Relaxed structures: Mg4As2Se

In Mg4As2Se, every As atom was replaced by P, Sb or Bi. Each began in the structure of Mg4As2Se, and the atoms and the lattice relaxed within its symmetry.

Mg4As2Se (P4/mmm), unstable to distortion according to a learned potential, relaxed in LDA:
{"group": "P4/mmm", "cell": {"a": 5.38, "c": 5.292}, "sites": [["As", "2e", 0, 0.5, 0.5], ["Mg", "1b", 0, 0, 0.5], ["Mg", "1d", 0.5, 0.5, 0.5], ["Mg", "2f", 0, 0.5, 0], ["Se", "1c", 0.5, 0.5, 0]]}

Mg4Sb2Se (P4/mmm), held on the lattice of Mg4As2Se, relaxed in LDA:
{"group": "P4/mmm", "cell": {"a": 5.38, "c": 5.292}, "sites": [["Mg", "1b", 0, 0, 0.5], ["Mg", "1d", 0.5, 0.5, 0.5], ["Mg", "2f", 0, 0.5, 0], ["Sb", "2e", 0, 0.5, 0.5], ["Se", "1c", 0.5, 0.5, 0]]}
